Relaxed structures: Zn(0001) on Ta2O5(110) (B-type pentoxide structure)

The metal film is strained to fit the substrate, and the learned potential PET-MAD placed it. DFT then relaxed the substrate's upper half and the film's two nearest planes, with the rest of the film rigid.

The interface (20 O, 8 Ta and 24 Zn atoms), relaxed in r2SCAN+rVV10:
52
Lattice="5.5122 0 0 -1.5685 6.6522 0 0 0 28.9172" pbc="T T F"
O -0.274 4.627 5.5
O 0.276 0.993 5.628
Ta 0.214 2.833 6.097
O 2.724 0.577 6.55
O 1.899 3.075 6.663
Ta -0.492 6.116 6.748
O 4.558 2.713 7.479
O 3.505 5.5 7.644
Ta 2.895 1.831 7.968
O 0.696 5.204 8.106
O 1.092 0.965 8.439
O 3.882 0.627 9.082
O 2.566 3.295 9.241
Ta 2.202 5.169 9.203
Ta 0.127 1.158 10.199
O -0.153 2.993 10.231
O 3.994 5.614 10.271
O 1.279 5.331 10.937
O 1.7 1.122 11.204
Ta -0.549 4.479 11.471
O 4.432 0.827 11.714
O 3.419 3.609 12.211
Ta 2.839 0.211 12.499
O 0.574 3.316 12.836
O -0.36 5.776 12.841
Ta 2.177 3.531 13.582
O 2.127 5.482 13.73
O 2.604 1.576 13.846
Zn 2.395 5.751 15.793
Zn 2.481 1.287 15.967
Zn -0.421 5.757 16.182
Zn -0.281 1.294 16.259
Zn 3.804 3.543 16.293
Zn 1.015 3.542 16.359
Zn 1.084 2.013 18.544
Zn 3.801 2.022 18.507
Zn 0.949 6.466 18.545
Zn -0.388 4.271 18.576
Zn 2.38 4.27 18.578
Zn 3.682 6.473 18.587
Zn -0.28 1.305 20.882
Zn 2.476 1.305 20.882
Zn 1.035 3.523 20.882
Zn 3.791 3.523 20.882
Zn -0.407 5.74 20.882
Zn 2.349 5.74 20.882
Zn 1.077 2.044 23.253
Zn 3.833 2.044 23.253
Zn -0.365 4.262 23.253
Zn 2.392 4.262 23.253
Zn 0.95 6.479 23.253
Zn 3.706 6.479 23.253

The strained film alone (24 Zn atoms), relaxed in r2SCAN+rVV10:
24
Lattice="5.5122 0 0 -1.5685 6.6522 0 0 0 28.9172" pbc="T T F"
Zn -0.274 1.296 16.213
Zn 2.481 1.294 16.168
Zn 1.037 3.506 16.234
Zn 3.801 3.507 16.224
Zn -0.401 5.73 16.217
Zn 2.354 5.728 16.24
Zn 1.068 2.034 18.572
Zn 3.82 2.037 18.577
Zn -0.376 4.254 18.575
Zn 2.38 4.257 18.56
Zn 0.94 6.472 18.574
Zn 3.691 6.472 18.561
Zn -0.28 1.305 20.882
Zn 2.476 1.305 20.882
Zn 1.035 3.523 20.882
Zn 3.791 3.523 20.882
Zn -0.407 5.74 20.882
Zn 2.349 5.74 20.882
Zn 1.077 2.044 23.253
Zn 3.833 2.044 23.253
Zn -0.365 4.262 23.253
Zn 2.392 4.262 23.253
Zn 0.95 6.479 23.253
Zn 3.706 6.479 23.253

The substrate's slab alone (20 O and 8 Ta atoms), relaxed in r2SCAN+rVV10:
28
Lattice="5.5122 0 0 -1.5685 6.6522 0 0 0 28.9172" pbc="T T F"
O -0.274 4.627 5.5
O 0.276 0.993 5.628
Ta 0.214 2.833 6.097
O 2.724 0.577 6.55
O 1.899 3.075 6.663
Ta -0.492 6.116 6.748
O 4.558 2.713 7.479
O 3.505 5.5 7.644
Ta 2.895 1.831 7.968
O 0.696 5.204 8.106
O 1.092 0.965 8.439
O 3.882 0.627 9.082
O 2.566 3.295 9.241
Ta 2.202 5.169 9.203
Ta 0.146 1.119 10.227
O -0.124 2.958 10.177
O 4.007 5.627 10.222
O 1.281 5.306 10.94
O 1.683 1.063 11.292
Ta -0.528 4.467 11.387
O 4.392 0.755 11.743
O 3.33 3.564 11.882
Ta 2.853 0.144 12.632
O 0.467 3.209 12.716
O -0.37 5.695 12.822
Ta 2.157 3.432 13.263
O 2.087 5.272 13.744
O 2.643 1.638 13.87

The strained film alone (24 Zn atoms), relaxed in r2SCAN+rVV10:
24
Lattice="5.5122 0 0 -1.5685 6.6522 0 0 0 28.9172" pbc="T T F"
Zn -0.42 1.932 16.169
Zn 2.336 1.932 16.169
Zn 0.894 4.15 16.169
Zn 3.65 4.15 16.169
Zn -0.547 6.367 16.169
Zn 2.209 6.367 16.169
Zn 2.359 0.429 18.553
Zn 5.116 0.429 18.553
Zn 0.918 2.647 18.553
Zn 3.674 2.647 18.553
Zn -0.524 4.864 18.553
Zn 2.232 4.864 18.553
Zn -0.409 1.908 20.866
Zn 2.347 1.908 20.866
Zn 0.906 4.125 20.866
Zn 3.662 4.125 20.866
Zn -0.536 6.343 20.866
Zn 2.22 6.343 20.866
Zn 2.39 0.429 23.237
Zn 5.146 0.429 23.237
Zn 0.948 2.647 23.237
Zn 3.704 2.647 23.237
Zn -0.494 4.864 23.237
Zn 2.263 4.864 23.237
